Relaxed surfaces of Ti13In3 (P-6m2)

Miller indices refer to the conventional cell with roughly a = 5.9 Å, c = 9.4 Å. A slab's termination, or an adsorbate's site, needn't be the most stable one. Unless it was free, the lattice is the bulk crystal's, which may come from another functional.

A (10-11) slab (9 In and 39 Ti atoms, net moment 0.1 μB), relaxed in r2SCAN with the first 16 atoms held:
48
Lattice="5.9005 0 0 2.9502 10.8287 0 0 0 26.3662" pbc="T T F"
Ti 2.95 0.995 11.855
In 5.9 0.994 11.857
Ti 4.405 6.402 11.868
Ti 7.396 6.402 11.868
Ti 2.95 8.865 12.206
In 5.9 8.916 12.234
Ti 1.474 3.549 12.26
Ti 4.426 3.549 12.26
Ti 2.95 5.213 14.09
Ti 5.9 5.202 14.11
Ti 4.423 10.616 14.111
Ti 7.378 10.616 14.111
In 2.95 2.292 14.485
Ti 5.9 2.344 14.511
Ti 4.426 7.659 14.46
Ti 7.375 7.659 14.46
In 2.95 3.498 7.249
Ti 5.9 3.329 7.44
Ti 4.491 8.793 7.543
Ti 7.31 8.793 7.543
In 5.9 0.473 7.626
Ti 4.465 5.925 7.824
Ti 7.336 5.925 7.824
Ti 2.95 0.625 7.869
Ti 2.95 7.647 9.53
Ti 1.473 2.219 9.565
Ti 4.428 2.219 9.565
Ti 5.9 7.6 9.634
In 5.9 4.693 10.008
Ti 2.95 4.808 9.97
Ti 4.439 10.072 9.953
Ti 7.362 10.072 9.953
In 5.9 9.384 16.343
Ti 1.487 3.954 16.446
Ti 4.414 3.954 16.446
Ti 2.95 9.393 16.418
Ti 5.9 6.399 16.704
In 2.95 6.496 16.731
Ti 1.483 1.087 16.775
Ti 4.418 1.087 16.775
Ti 2.95 2.702 18.546
Ti 5.9 2.704 18.452
Ti 4.449 8.202 18.573
Ti 7.352 8.202 18.573
Ti 1.46 5.295 18.905
Ti 4.441 5.295 18.905
Ti 5.9 10.781 18.931
In 2.95 10.664 19.139

A (0001) slab (6 In and 26 Ti atoms, net moment 1.2 μB), relaxed in r2SCAN with the first 16 atoms held:
32
Lattice="5.9005 0 0 -2.9502 5.11 0 0 0 31.4096" pbc="T T F"
Ti 0 1.704 12.07
In 2.95 1.703 12.127
Ti -1.474 4.258 12.07
Ti 1.474 4.258 12.07
Ti 1.473 0.85 14.512
Ti 4.428 0.85 14.512
In 0 3.407 14.512
Ti 2.95 3.409 14.512
In 2.95 1.703 16.897
Ti 0 1.704 16.955
Ti -1.474 4.258 16.955
Ti 1.474 4.258 16.955
Ti 1.455 0.84 19.286
Ti 4.445 0.84 19.286
Ti 0 3.407 19.286
Ti 2.95 3.43 19.286
In 2.95 1.703 7.167
Ti 0 1.766 7.483
Ti -1.421 4.227 7.483
Ti 1.421 4.227 7.483
Ti 1.464 0.845 9.678
Ti 4.436 0.845 9.678
Ti 0 3.407 9.744
Ti 2.95 3.419 9.678
In 2.95 1.703 21.622
Ti 0 1.706 21.667
Ti -1.473 4.257 21.667
Ti 1.473 4.257 21.667
Ti 1.502 0.867 23.971
Ti 4.399 0.867 23.971
Ti 2.95 3.376 23.971
In 0 3.407 24.245

A (10-10) slab (6 In and 26 Ti atoms, net moment 2.6 μB), relaxed in r2SCAN with the first 16 atoms held:
32
Lattice="5.9005 0 0 0 9.5472 0 0 0 23.2177" pbc="T T F"
Ti 1.474 2.331 9.907
Ti 4.426 2.331 9.907
Ti 1.474 7.216 9.907
Ti 4.426 7.216 9.907
Ti 2.95 0 10.735
Ti 0 0 10.758
In 0 4.774 10.758
Ti 2.95 4.774 10.755
Ti 0 2.331 12.46
In 2.95 2.389 12.461
Ti 0 7.216 12.46
In 2.95 7.158 12.461
Ti 1.455 0 13.324
Ti 4.445 0 13.324
Ti 1.473 4.774 13.314
Ti 4.428 4.774 13.314
In 0 2.397 7.261
In 0 7.15 7.261
Ti 2.95 2.433 7.487
Ti 2.95 7.114 7.487
Ti 1.478 4.774 8.245
Ti 4.422 4.774 8.245
Ti 1.473 0 8.3
Ti 4.427 0 8.3
Ti 1.463 2.368 14.956
Ti 4.437 2.368 14.956
Ti 1.463 7.179 14.956
Ti 4.437 7.179 14.956
Ti 0 0 15.727
Ti 2.95 0 15.82
Ti 0 4.774 15.751
In 2.95 4.774 15.971

A (20-21) slab (15 In and 65 Ti atoms, net moment 1.7 μB), relaxed in r2SCAN with the first 24 atoms held:
80
Lattice="5.9005 0 0 2.9502 19.7664 0 0 0 27.2618" pbc="T T F"
In 2.95 0.106 12.302
Ti 5.9 0.05 12.286
Ti 4.426 9.933 12.288
Ti 7.375 9.933 12.288
Ti 2.95 7.467 12.485
Ti 5.9 7.461 12.507
Ti 4.405 17.342 12.519
Ti 7.396 17.342 12.519
In 2.95 4.713 13.535
Ti 5.9 4.77 13.549
Ti 4.426 14.652 13.551
Ti 7.375 14.652 13.551
Ti 1.473 2.189 13.743
Ti 4.428 2.189 13.743
Ti 2.95 12.073 13.739
In 5.9 12.073 13.741
In 2.95 9.329 14.77
Ti 5.9 9.273 14.754
Ti 4.426 19.156 14.756
Ti 7.375 19.156 14.756
Ti 1.455 6.798 14.987
Ti 4.445 6.798 14.987
Ti 2.95 16.69 14.953
Ti 5.9 16.684 14.976
In 5.9 1.47 7.27
Ti 2.95 1.445 7.541
Ti 4.482 18.704 7.735
Ti 7.319 18.704 7.735
In 5.9 6.063 8.522
Ti 2.95 5.975 8.733
In 2.95 13.466 8.678
Ti 4.462 15.974 8.697
Ti 7.339 15.974 8.697
Ti 1.472 3.51 8.851
Ti 4.429 3.51 8.851
Ti 5.9 13.36 8.905
In 5.9 10.615 9.747
Ti 1.461 0.743 9.824
Ti 4.44 0.743 9.824
Ti 2.95 10.799 9.947
Ti 2.95 18.03 9.956
Ti 5.9 18.033 10.057
Ti 1.485 8.101 10.15
Ti 4.415 8.101 10.15
Ti 2.95 15.356 11.036
Ti 1.462 5.417 11.083
Ti 4.438 5.417 11.083
In 5.9 15.267 11.098
Ti 2.95 2.863 11.244
Ti 4.427 12.75 11.219
Ti 7.374 12.75 11.219
In 5.9 2.853 11.29
Ti 1.486 4.076 16.036
Ti 4.414 4.076 16.036
In 2.95 13.916 15.998
Ti 5.9 13.973 16.04
In 2.95 1.498 16.196
Ti 4.435 11.39 16.22
Ti 7.366 11.39 16.22
Ti 5.9 1.535 16.265
Ti 1.467 8.681 17.197
Ti 4.434 8.681 17.197
In 2.95 18.555 17.23
Ti 5.9 6.029 17.291
Ti 5.9 18.428 17.252
Ti 2.95 6.057 17.382
Ti 4.394 15.998 17.507
Ti 7.407 15.998 17.507
Ti 2.95 3.454 18.386
Ti 4.432 13.325 18.451
Ti 7.369 13.325 18.451
Ti 1.499 0.858 18.635
Ti 4.401 0.858 18.635
In 5.9 3.383 18.62
Ti 5.9 10.95 18.618
In 2.95 10.747 18.792
Ti 4.43 17.909 19.639
Ti 7.371 17.909 19.639
Ti 5.9 15.39 19.696
Ti 2.95 15.305 19.847

A (20-21) slab (15 In and 65 Ti atoms, net moment 0.9 μB), relaxed in r2SCAN with the first 32 atoms held:
80
Lattice="5.9005 0 0 2.9502 19.7664 0 0 0 26.0289" pbc="T T F"
Ti 1.474 5.43 11.083
Ti 4.426 5.43 11.083
Ti 2.95 15.313 11.081
In 5.9 15.257 11.067
In 5.9 2.85 11.273
Ti 2.95 2.851 11.271
Ti 4.423 12.733 11.275
Ti 7.378 12.733 11.275
In 2.95 0.106 12.302
Ti 5.9 0.05 12.286
Ti 4.426 9.933 12.288
Ti 7.375 9.933 12.288
Ti 2.95 7.467 12.485
Ti 5.9 7.461 12.507
Ti 4.405 17.342 12.519
Ti 7.396 17.342 12.519
In 2.95 4.713 13.535
Ti 5.9 4.77 13.549
Ti 4.426 14.652 13.551
Ti 7.375 14.652 13.551
Ti 1.473 2.189 13.743
Ti 4.428 2.189 13.743
Ti 2.95 12.073 13.739
In 5.9 12.073 13.741
In 2.95 9.329 14.77
Ti 5.9 9.273 14.754
Ti 4.426 19.156 14.756
Ti 7.375 19.156 14.756
Ti 1.455 6.798 14.987
Ti 4.445 6.798 14.987
Ti 2.95 16.69 14.953
Ti 5.9 16.684 14.976
In 5.9 1.429 7.29
Ti 2.95 1.425 7.539
Ti 4.507 11.148 7.499
Ti 7.293 11.148 7.499
Ti 5.901 8.766 7.667
Ti 2.95 8.906 7.654
Ti 4.45 18.639 7.756
Ti 7.351 18.639 7.756
In 5.9 5.992 8.471
In 2.95 13.438 8.64
Ti 2.95 6.116 8.699
Ti 4.4 15.998 8.654
Ti 7.401 15.998 8.653
Ti 1.487 3.487 8.86
Ti 4.413 3.487 8.86
Ti 5.901 13.35 8.903
Ti 1.461 0.739 9.837
Ti 4.439 0.739 9.837
Ti 2.95 10.66 9.804
In 5.9 10.642 9.92
Ti 1.509 8.173 9.958
Ti 4.391 8.173 9.958
Ti 2.95 18.009 10.02
Ti 5.901 18.009 10.063
Ti 1.482 4.066 16.028
Ti 4.419 4.066 16.028
In 2.95 13.899 15.991
Ti 5.901 13.941 15.979
In 2.95 1.526 16.161
Ti 4.427 11.388 16.229
Ti 7.374 11.388 16.229
Ti 5.901 1.453 16.276
Ti 5.9 18.514 17.093
Ti 1.47 8.622 17.18
Ti 4.431 8.622 17.18
Ti 5.9 6.005 17.289
Ti 4.493 15.981 17.311
Ti 7.308 15.981 17.311
Ti 2.95 6.035 17.392
In 2.95 18.477 17.441
Ti 2.95 3.475 18.385
Ti 4.495 13.248 18.358
Ti 7.306 13.248 18.358
Ti 1.517 0.919 18.572
Ti 4.384 0.919 18.572
In 5.9 3.404 18.61
Ti 5.901 10.703 18.559
In 2.95 10.698 18.765

A (11-22) slab (15 In and 65 Ti atoms, net moment 6.7 μB), relaxed in r2SCAN:
80
Lattice="10.2199 0 0 0 11.2234 0 0 0 27.2519" pbc="T T F"
In 1.734 0.481 7.312
Ti 0.888 3.262 7.54
Ti 1.805 6.122 7.627
Ti 0.855 8.949 7.651
In 8.444 2.594 8.569
Ti 4.177 10.891 8.631
Ti 3.385 2.475 8.659
Ti 4.282 5.254 8.665
Ti 9.468 5.331 8.69
Ti 8.532 7.976 8.673
Ti 3.393 8.209 8.665
Ti 9.458 11.022 8.767
In 6.788 10.161 9.698
Ti 5.928 1.741 9.844
Ti 0.842 1.786 9.841
Ti 6.825 4.598 9.895
Ti 0.828 7.344 9.888
Ti 1.775 10.146 9.89
In 1.749 4.528 9.955
Ti 5.937 7.33 9.985
Ti 3.425 6.643 10.999
Ti 9.298 9.311 11.038
In 3.393 0.998 11.148
Ti 8.495 0.959 11.094
Ti 8.491 6.563 11.079
Ti 4.262 9.378 11.078
Ti 4.287 3.856 11.178
Ti 9.361 3.853 11.16
Ti 0.785 0.186 12.336
Ti 5.954 0.189 12.319
Ti 6.795 8.568 12.334
Ti 1.689 3.013 12.422
In 6.81 2.979 12.361
Ti 0.865 5.784 12.411
Ti 5.985 5.796 12.381
In 1.684 8.625 12.383
Ti 3.373 5.019 13.626
Ti 8.537 5.019 13.626
Ti 4.25 7.765 13.566
Ti 9.349 7.795 13.577
Ti 3.422 10.631 13.626
In 8.479 10.631 13.626
Ti 9.349 2.244 13.675
Ti 4.25 2.274 13.686
Ti 0.865 4.255 14.841
Ti 1.689 7.026 14.829
In 1.684 1.414 14.869
Ti 6.795 1.471 14.918
Ti 5.985 4.243 14.871
In 6.81 7.06 14.891
Ti 5.954 9.849 14.932
Ti 0.785 9.853 14.916
Ti 4.287 6.182 16.074
Ti 9.361 6.186 16.092
In 3.393 9.04 16.104
Ti 4.262 0.66 16.174
Ti 9.298 0.727 16.214
Ti 8.491 3.476 16.173
Ti 8.495 9.079 16.158
Ti 3.425 3.396 16.252
Ti 5.937 2.708 17.267
In 1.749 5.51 17.296
Ti 0.828 2.695 17.364
Ti 6.825 5.441 17.357
Ti 0.842 8.253 17.411
Ti 5.928 8.298 17.408
Ti 1.775 11.116 17.362
In 6.788 11.101 17.554
Ti 9.458 10.24 18.485
Ti 3.393 1.829 18.586
Ti 8.532 2.063 18.579
Ti 9.468 4.708 18.562
Ti 4.282 4.785 18.587
Ti 3.385 7.564 18.592
Ti 4.177 10.371 18.621
In 8.444 7.445 18.683
Ti 0.855 1.09 19.601
Ti 1.805 3.917 19.625
Ti 0.888 6.777 19.712
In 1.734 9.558 19.94

A (11-20) slab (12 In and 52 Ti atoms, net moment 16 μB), relaxed in r2SCAN:
64
Lattice="9.5472 0 0 0 10.2199 0 0 0 26.5028" pbc="T T F"
Ti 0 3.981 7.312
Ti 4.774 4.115 7.333
Ti 2.334 5.577 8.067
Ti 7.214 5.577 8.067
Ti 0 1.315 8.695
In 4.774 1.544 8.709
Ti 2.278 3.093 8.712
Ti 7.269 3.093 8.712
In 2.355 8.636 8.768
In 7.192 8.636 8.768
Ti 4.774 6.885 8.868
Ti 0 6.953 9.007
Ti 0 4.416 9.85
Ti 4.774 4.454 9.853
Ti 2.331 0.865 10.254
Ti 7.216 0.865 10.254
Ti 4.774 9.402 10.423
Ti 2.302 6.147 10.509
Ti 7.246 6.147 10.509
Ti 0 9.414 10.5
Ti 0 1.771 11.554
In 2.407 3.496 11.623
In 7.14 3.496 11.623
Ti 4.774 1.703 11.71
In 4.774 6.86 11.833
Ti 0 6.97 11.922
Ti 2.34 8.624 11.889
Ti 7.207 8.624 11.889
Ti 2.333 0.96 13.149
Ti 7.214 0.96 13.149
Ti 0 4.429 13.095
Ti 4.774 4.309 13.155
Ti 4.774 9.419 13.348
Ti 2.333 6.07 13.354
Ti 7.214 6.07 13.354
Ti 0 9.539 13.408
Ti 0 1.861 14.58
Ti 2.34 3.514 14.614
Ti 7.207 3.514 14.614
In 4.774 1.75 14.67
Ti 4.774 6.813 14.793
Ti 0 6.881 14.949
In 2.407 8.606 14.88
In 7.14 8.606 14.88
Ti 2.302 1.037 15.994
Ti 7.246 1.037 15.994
Ti 0 4.304 16.003
Ti 4.774 4.292 16.079
Ti 2.331 5.975 16.249
Ti 7.216 5.975 16.249
Ti 4.774 9.564 16.649
Ti 0 9.526 16.653
Ti 0 1.843 17.496
Ti 4.774 1.775 17.635
In 2.355 3.526 17.735
In 7.192 3.526 17.735
Ti 0 6.425 17.808
In 4.774 6.654 17.794
Ti 2.278 8.203 17.79
Ti 7.269 8.203 17.79
Ti 2.334 0.467 18.436
Ti 7.214 0.467 18.436
Ti 0 9.091 19.191
Ti 4.774 9.225 19.17

A (10-12) slab (9 In and 39 Ti atoms, net moment 2.8 μB), relaxed in r2SCAN with the first 20 atoms held:
48
Lattice="5.9005 0 0 0 13.9856 0 0 0 25.0833" pbc="T T F"
Ti 1.474 0.569 10.838
Ti 4.426 0.569 10.838
Ti 1.476 7.486 10.757
Ti 4.424 7.486 10.757
Ti 1.495 3.397 11.386
Ti 4.405 3.397 11.386
Ti 1.473 10.398 11.379
Ti 4.428 10.398 11.379
Ti 2.95 5.62 12.5
In 0 5.659 12.543
In 2.95 12.649 12.54
Ti 0 12.689 12.581
Ti 0 1.539 13.123
Ti 2.95 1.556 13.107
Ti 0 8.533 13.121
In 2.95 8.531 13.123
Ti 1.474 3.752 14.245
Ti 4.426 3.752 14.245
Ti 1.476 10.821 14.327
Ti 4.424 10.821 14.327
Ti 1.571 4.233 7.471
Ti 4.329 4.233 7.471
Ti 1.563 0.275 8.072
Ti 4.338 0.275 8.072
Ti 1.445 7.055 8.057
Ti 4.455 7.055 8.057
In 0 2.421 9.041
In 2.95 9.423 8.957
Ti 2.95 2.529 9.196
Ti 0 9.415 9.225
Ti 0 5.25 9.609
Ti 2.95 5.31 9.597
In 0 12.29 9.563
Ti 2.95 12.224 9.672
Ti 1.509 6.732 14.833
Ti 4.392 6.732 14.833
Ti 1.438 13.637 14.94
Ti 4.463 13.637 14.94
Ti 0 1.981 15.971
Ti 2.95 8.964 16.008
In 2.95 1.954 16.129
In 0 8.822 16.166
Ti 2.95 4.858 16.341
In 0 4.93 16.526
Ti 0 11.648 16.518
Ti 2.95 11.768 16.539
Ti 1.371 13.948 17.558
Ti 4.529 13.948 17.558

A (10-12) slab (9 In and 39 Ti atoms, net moment 5.2 μB), relaxed in r2SCAN with the first 16 atoms held:
48
Lattice="5.9005 0 0 0 13.9856 0 0 0 24.0426" pbc="T T F"
Ti 1.474 11.22 10.838
Ti 4.426 11.22 10.838
Ti 1.476 4.303 10.92
Ti 4.424 4.303 10.92
Ti 1.477 0.146 11.461
Ti 4.423 0.146 11.461
Ti 1.455 7.131 11.468
Ti 4.445 7.131 11.468
In 0 2.397 12.622
Ti 0 9.354 12.581
In 2.95 9.393 12.624
Ti 2.95 2.438 12.663
Ti 0 5.29 13.188
Ti 2.95 5.273 13.204
In 0 12.266 13.204
Ti 2.95 12.267 13.203
Ti 1.524 1.058 7.508
Ti 4.376 1.058 7.508
Ti 1.391 7.981 7.568
Ti 4.509 7.981 7.568
Ti 1.432 3.875 8.012
Ti 4.468 3.875 8.012
Ti 1.518 10.813 8.119
Ti 4.383 10.813 8.119
In 2.95 6.099 9.081
In 0 13.131 9.058
Ti 0 6.201 9.248
Ti 2.95 13.204 9.239
Ti 0 2.024 9.674
Ti 0 9.028 9.681
Ti 2.95 8.969 9.694
In 2.95 2.068 9.766
Ti 1.448 0.568 14.434
Ti 4.453 0.568 14.434
Ti 1.479 7.45 14.395
Ti 4.421 7.45 14.395
Ti 1.524 3.461 14.843
Ti 4.376 3.461 14.843
Ti 1.429 10.467 14.966
Ti 4.471 10.467 14.966
Ti 2.95 5.687 16.063
Ti 0 12.859 16.135
In 0 5.482 16.219
In 2.95 12.631 16.225
Ti 2.95 1.593 16.401
Ti 0 1.732 16.494
Ti 0 8.408 16.483
In 2.95 8.631 16.653

A (10-13) slab (12 In and 52 Ti atoms, net moment 1.7 μB), relaxed in r2SCAN with the first 32 atoms held:
64
Lattice="5.9005 0 0 2.9502 18.0598 0 0 0 26.7613" pbc="T T F"
Ti 1.495 1.423 11.135
Ti 4.405 1.423 11.135
Ti 2.95 10.465 11.128
In 5.9 10.462 11.129
Ti 1.476 5.556 11.307
Ti 4.424 5.556 11.307
Ti 2.95 14.646 11.401
In 5.9 14.615 11.353
Ti 1.473 8.293 12.481
Ti 4.428 8.293 12.481
Ti 2.95 17.323 12.48
Ti 5.9 17.343 12.468
Ti 2.95 3.389 12.657
In 5.9 3.418 12.707
Ti 4.426 12.476 12.753
Ti 7.375 12.476 12.753
In 2.95 6.125 13.831
Ti 5.9 6.127 13.829
Ti 4.405 15.145 13.837
Ti 7.396 15.145 13.837
Ti 1.474 1.218 14.009
Ti 4.426 1.218 14.009
In 2.95 10.277 14.054
Ti 5.9 10.309 14.103
Ti 1.477 3.955 15.182
Ti 4.423 3.955 15.182
Ti 2.95 13.006 15.169
Ti 5.9 12.986 15.181
Ti 2.95 17.111 15.358
In 5.9 17.14 15.408
Ti 1.476 8.139 15.454
Ti 4.424 8.139 15.454
Ti 1.49 2.994 7.51
Ti 4.41 2.994 7.51
In 5.9 0.721 8.555
Ti 1.43 5.633 8.617
Ti 4.471 5.633 8.617
Ti 2.95 0.969 8.774
Ti 5.9 3.504 9.774
Ti 2.95 3.594 9.751
In 2.95 7.809 9.92
Ti 4.387 12.676 9.945
Ti 7.414 12.676 9.945
Ti 4.367 16.767 10.126
Ti 7.434 16.767 10.126
Ti 5.9 7.748 10.18
Ti 2.95 1.801 16.44
Ti 4.439 10.759 16.637
Ti 7.362 10.759 16.637
In 5.9 1.905 16.658
Ti 4.437 14.949 16.714
Ti 7.364 14.949 16.714
Ti 2.95 5.98 16.754
In 5.9 5.812 16.854
Ti 5.9 8.537 17.715
Ti 2.95 8.564 17.801
Ti 4.435 17.749 17.774
Ti 7.366 17.749 17.774
Ti 5.9 12.888 18.053
In 2.95 12.816 18.201
Ti 2.95 15.57 18.949
Ti 4.456 10.57 19.233
Ti 7.345 10.57 19.233
In 5.9 15.706 19.187

A (10-14) slab (15 In and 65 Ti atoms, net moment 2.8 μB), relaxed in r2SCAN with the first 40 atoms held:
80
Lattice="5.9005 0 0 0 22.5596 0 0 0 27.9848" pbc="T T F"
Ti 1.476 4.255 11.574
Ti 4.424 4.255 11.574
Ti 1.476 15.582 11.675
Ti 4.424 15.582 11.675
In 0 9.147 11.985
Ti 2.95 9.149 11.984
Ti 0 20.427 11.985
Ti 2.95 20.448 11.975
Ti 2.95 1.941 12.654
In 0 1.965 12.707
In 0 13.243 12.704
Ti 2.95 13.268 12.756
Ti 1.473 6.831 13.066
Ti 4.428 6.831 13.066
Ti 1.455 18.102 13.071
Ti 4.445 18.102 13.071
Ti 1.474 22.185 13.736
Ti 4.426 22.185 13.736
Ti 1.474 10.952 13.838
Ti 4.426 10.952 13.838
Ti 0 4.52 14.146
In 2.95 4.517 14.147
Ti 0 15.818 14.137
Ti 2.95 15.797 14.147
Ti 0 19.871 14.817
Ti 0 8.639 14.918
In 2.95 8.613 14.866
In 2.95 19.895 14.87
Ti 1.477 2.201 15.229
Ti 4.423 2.201 15.229
Ti 1.495 13.472 15.233
Ti 4.405 13.472 15.233
Ti 1.476 17.555 15.899
Ti 4.424 17.555 15.899
Ti 1.476 6.322 16
Ti 4.424 6.322 16
Ti 0 11.167 16.31
Ti 2.95 11.188 16.3
In 0 22.447 16.31
Ti 2.95 22.449 16.309
Ti 1.483 2.173 7.481
Ti 4.418 2.173 7.481
In 0 22.334 8.214
Ti 2.95 0.017 8.469
Ti 1.425 4.647 8.914
Ti 4.475 4.647 8.914
Ti 1.428 20.18 9.617
Ti 4.472 20.18 9.617
Ti 0 2.386 9.793
Ti 2.95 2.494 9.779
In 2.95 17.794 10.416
In 2.95 6.656 10.468
Ti 0 6.566 10.716
Ti 0 17.975 10.67
Ti 1.475 0.124 10.844
Ti 4.425 0.124 10.844
Ti 1.517 11.486 11.075
Ti 4.384 11.486 11.075
Ti 2.95 4.027 17.033
In 0 15.259 16.985
Ti 2.95 15.286 17.042
In 0 3.847 17.11
Ti 1.497 20.136 17.289
Ti 4.404 20.136 17.289
Ti 1.463 8.786 17.49
Ti 4.438 8.786 17.49
Ti 1.464 12.943 18.067
Ti 4.436 12.943 18.067
Ti 0 6.449 18.292
Ti 0 17.791 18.346
Ti 2.95 6.469 18.383
In 2.95 17.962 18.613
Ti 0 10.733 19.148
In 2.95 10.644 19.287
Ti 1.459 15.593 19.443
Ti 4.441 15.593 19.443
Ti 1.442 8.291 20.043
Ti 4.458 8.291 20.043
Ti 2.95 13.287 20.358
In 0 13.392 20.611

A (11-22) slab (15 In and 65 Ti atoms, net moment 1.6 μB), relaxed in r2SCAN with the first 32 atoms held:
80
Lattice="10.2199 0 0 0 11.2234 0 0 0 26.0528" pbc="T T F"
Ti 3.409 2.51 11.144
In 8.517 2.51 11.144
Ti 3.407 8.121 11.144
Ti 8.54 8.121 11.144
Ti 4.258 10.879 11.115
Ti 9.368 10.88 11.114
Ti 4.258 5.364 11.172
Ti 9.368 5.363 11.174
Ti 0.85 1.733 12.4
Ti 5.96 1.735 12.397
In 1.703 4.538 12.398
Ti 6.814 4.588 12.428
Ti 5.95 7.335 12.416
Ti 0.84 7.356 12.382
Ti 1.704 10.104 12.369
In 6.813 10.153 12.4
Ti 4.258 9.329 13.623
Ti 9.368 9.328 13.625
In 3.407 0.959 13.653
Ti 8.519 0.959 13.653
Ti 4.258 3.812 13.684
Ti 9.368 3.812 13.682
Ti 3.43 6.57 13.653
Ti 8.517 6.57 13.653
Ti 0.85 0.184 14.906
Ti 5.96 0.182 14.91
Ti 1.704 3.037 14.938
In 6.813 2.987 14.907
Ti 0.84 5.784 14.925
Ti 5.95 5.805 14.891
In 1.703 8.602 14.909
Ti 6.814 8.553 14.879
In 6.851 1.967 7.333
In 1.639 7.652 7.364
Ti 1.521 2.055 7.528
Ti 5.996 4.764 7.502
Ti 6.865 7.637 7.523
Ti 0.72 10.357 7.558
Ti 0.693 4.948 7.696
Ti 5.892 10.468 7.666
Ti 9.362 1.173 8.636
Ti 8.481 4.017 8.616
In 3.362 4.115 8.56
Ti 4.242 1.322 8.662
Ti 4.301 6.903 8.651
Ti 9.291 6.987 8.662
Ti 3.349 9.603 8.722
Ti 8.426 9.774 8.662
In 1.711 0.497 9.906
Ti 6.81 0.454 9.904
Ti 0.864 3.286 9.886
Ti 5.919 3.302 9.86
In 6.825 6.067 9.918
Ti 1.729 6.152 9.938
Ti 0.813 8.945 9.912
Ti 5.928 8.858 9.884
Ti 4.311 7.737 16.135
Ti 9.342 7.811 16.141
In 8.513 10.643 16.105
Ti 4.204 2.244 16.196
Ti 9.402 2.246 16.204
Ti 3.407 5.002 16.158
Ti 8.566 4.991 16.185
Ti 3.406 10.614 16.178
Ti 5.839 4.233 17.334
Ti 1.836 7.015 17.347
Ti 5.993 9.799 17.342
Ti 6.866 1.491 17.421
Ti 0.857 4.213 17.363
Ti 0.762 9.836 17.437
In 1.709 1.38 17.522
In 6.913 6.96 17.595
Ti 4.388 0.636 18.414
Ti 9.657 6.489 18.404
Ti 3.41 3.581 18.468
Ti 8.52 3.642 18.47
Ti 4.257 6.319 18.487
Ti 9.322 0.755 18.566
Ti 8.498 9.252 18.58
In 3.426 9.078 18.679

A (10-14) slab (15 In and 65 Ti atoms, net moment 3.2 μB), relaxed in r2SCAN with the first 40 atoms held:
80
Lattice="5.9005 0 0 0 22.5596 0 0 0 28.3452" pbc="T T F"
Ti 1.495 0.172 11.679
Ti 4.405 0.172 11.679
Ti 1.477 11.461 11.675
Ti 4.423 11.461 11.675
Ti 1.476 4.255 12.345
Ti 4.424 4.255 12.345
Ti 1.476 15.582 12.446
Ti 4.424 15.582 12.446
Ti 2.95 20.448 12.746
In 0 9.147 12.756
Ti 2.95 9.149 12.755
Ti 0 20.427 12.756
Ti 2.95 1.941 13.426
In 0 1.965 13.478
In 0 13.243 13.475
Ti 2.95 13.268 13.527
Ti 1.473 6.831 13.838
Ti 4.428 6.831 13.838
Ti 1.455 18.102 13.842
Ti 4.445 18.102 13.842
Ti 1.474 22.185 14.508
Ti 4.426 22.185 14.508
Ti 1.474 10.952 14.609
Ti 4.426 10.952 14.609
Ti 0 4.52 14.917
In 2.95 4.517 14.918
Ti 0 15.818 14.909
Ti 2.95 15.797 14.918
In 2.95 8.613 15.637
Ti 0 19.871 15.588
In 2.95 19.895 15.641
Ti 0 8.639 15.689
Ti 1.477 2.201 16
Ti 4.423 2.201 16
Ti 1.495 13.472 16.005
Ti 4.405 13.472 16.005
Ti 1.476 17.555 16.67
Ti 4.424 17.555 16.67
Ti 1.476 6.322 16.771
Ti 4.424 6.322 16.771
Ti 1.509 20.737 7.53
Ti 4.392 20.737 7.53
Ti 1.575 2.18 8.215
Ti 4.326 2.18 8.215
In 0 18.299 8.255
Ti 2.95 18.36 8.524
In 0 22.519 9.13
Ti 2.95 22.557 9.301
Ti 1.496 16.13 9.613
Ti 4.404 16.13 9.613
Ti 1.441 4.675 9.657
Ti 4.46 4.675 9.657
Ti 1.461 20.177 10.199
Ti 4.439 20.177 10.199
In 2.95 13.702 10.446
Ti 0 2.476 10.566
Ti 2.95 2.531 10.568
Ti 0 13.775 10.677
In 2.95 6.66 11.24
Ti 0 17.889 11.31
In 2.95 17.9 11.357
Ti 0 6.567 11.484
Ti 2.95 22.527 16.86
Ti 0 11.181 17.074
Ti 2.95 11.217 17.106
In 0 22.504 17.05
Ti 2.95 15.285 17.62
Ti 2.95 4.057 17.806
In 0 3.878 17.894
In 0 15.356 17.932
Ti 1.481 8.834 18.268
Ti 4.419 8.834 18.268
Ti 1.417 12.906 18.74
Ti 4.483 12.906 18.74
Ti 0 6.513 19.062
Ti 2.95 6.504 19.168
Ti 0 10.728 19.803
In 2.95 10.793 20.131
Ti 1.481 8.343 20.821
Ti 4.42 8.343 20.821
